Relaxed point defects in LaMo2SbO9 (C2/c)

Each is one defect in a periodic cell, named by the atoms that it adds and removes. Nearby atoms may have rearranged, and its site needn't be the most stable one. Unless it was free, the lattice is the bulk crystal's, which may come from another functional.

Sr in place of one La atom (La3Mo8O36Sb4Sr, charge +1), loosely relaxed in HSE06:
52
Lattice="-6.608 -7.3176 0.0087 -6.608 7.3176 0.0087 6.0609 0 -9.2061" pbc="T T T"
Mo -5.161 1.599 -9.058
O 1.24 5.033 -9.02
O -1.985 4.283 -8.692
O -3.38 1.429 -8.643
Sb 0.878 -0.167 -8.413
O -0.78 0.868 -8.27
O 4.811 -0.399 -8.129
O -6.161 1.245 -7.714
Mo -5.065 -2.779 -7.383
O -3.509 -3.468 -7.263
O 0.406 -1.534 -7.183
O 1.796 0.911 -7.059
O -4.352 3.468 -7.013
Sr -1.961 -5.508 -6.93
La -2.066 2.629 -6.884
O 0.365 3.316 -6.913
O -5.131 -1.32 -6.315
Mo 1.038 -2.953 -6.172
O -0.294 -3.962 -5.919
O -3.257 0.75 -5.549
O -8.664 -0.192 -5.381
O -0.681 1.37 -5.274
Mo 1.073 1.496 -5.293
O -2.045 4.331 -5.156
Sb -5.159 0.146 -4.993
O -4.939 4.885 -4.656
O -5.036 -4.405 -4.457
Mo -8.354 -1.478 -4.31
O -2.178 -4.827 -4.243
Sb -2.144 -0.206 -4.23
O 1.473 0.243 -4.235
O -6.598 -1.293 -3.889
O -4.002 -0.84 -3.692
O -9.374 -1.256 -2.898
O -2.229 1.235 -2.898
O -6.727 3.792 -2.852
Mo -8.225 2.955 -2.708
O -7.439 -3.537 -2.327
La -5.172 -2.564 -2.326
La -5.055 5.537 -2.252
O -2.804 -3.234 -2.039
O -3.642 3.535 -1.92
Mo -2.126 2.707 -1.843
O -7.895 1.424 -1.746
O -0.84 -1.13 -1.515
O -11.427 0.386 -1.072
O -6.127 -0.764 -0.807
O -5.074 -4.174 -0.543
Sb -8.083 0.002 -0.426
O -1.853 2.194 -0.236
Mo -1.801 -1.454 -0.106
O -3.659 -0.959 -0.135

Sr in place of one La atom (La3Mo8O36Sb4Sr, atomic moments summing to 0.8 μB), loosely relaxed in HSE06:
52
Lattice="-6.608 -7.3176 0.0087 -6.608 7.3176 0.0087 6.0609 0 -9.2061" pbc="T T T"
O 1.23 5.04 -9.066
Mo -5.193 1.582 -8.966
Sb 0.946 -0.042 -8.786
O -2.078 4.233 -8.697
O -3.412 1.361 -8.555
O 4.475 -0.376 -8.278
O -0.827 0.784 -8.281
O -6.259 1.262 -7.654
Mo -5.091 -2.702 -7.403
O 0.854 -1.342 -7.385
O -3.561 -3.44 -7.272
Sr -2.076 -5.514 -6.883
O -4.417 3.367 -6.933
O 0.286 3.494 -6.885
La -2.044 2.601 -6.846
O -5.071 -1.192 -6.39
O 2.034 1.188 -6.407
O -0.509 -3.572 -6.28
Mo 1.016 -2.828 -6.315
O -3.23 0.798 -5.51
O -8.607 -0.308 -5.416
O -0.645 1.361 -5.237
O -2.097 4.251 -5.071
Sb -5.136 0.166 -4.966
Mo 1.129 1.509 -4.939
O -5.14 4.961 -4.718
O -1.948 -4.949 -4.325
Mo -8.311 -1.544 -4.291
O -5.036 -4.299 -4.159
Sb -2.067 -0.181 -4.246
O -6.538 -1.36 -3.951
O 1.411 0.245 -3.809
O -3.953 -0.84 -3.722
O -9.305 -1.24 -2.868
O -2.17 1.192 -2.838
O -6.589 3.606 -2.757
Mo -8.129 2.838 -2.742
La -5.111 -2.622 -2.367
O -7.451 -3.514 -2.333
La -5.046 5.553 -2.286
O -2.712 -3.325 -2.165
O -3.648 3.513 -1.989
Mo -2.123 2.72 -1.848
O -7.993 1.325 -1.721
O -0.79 -1.241 -1.574
O -6.277 -0.822 -0.929
O -11.462 0.35 -0.946
O -3.706 -1.225 -0.579
O -5.042 -4.201 -0.51
Sb -8.161 -0.081 -0.384
O -8.489 -5.042 -0.21
Mo -1.878 -1.554 -0.247
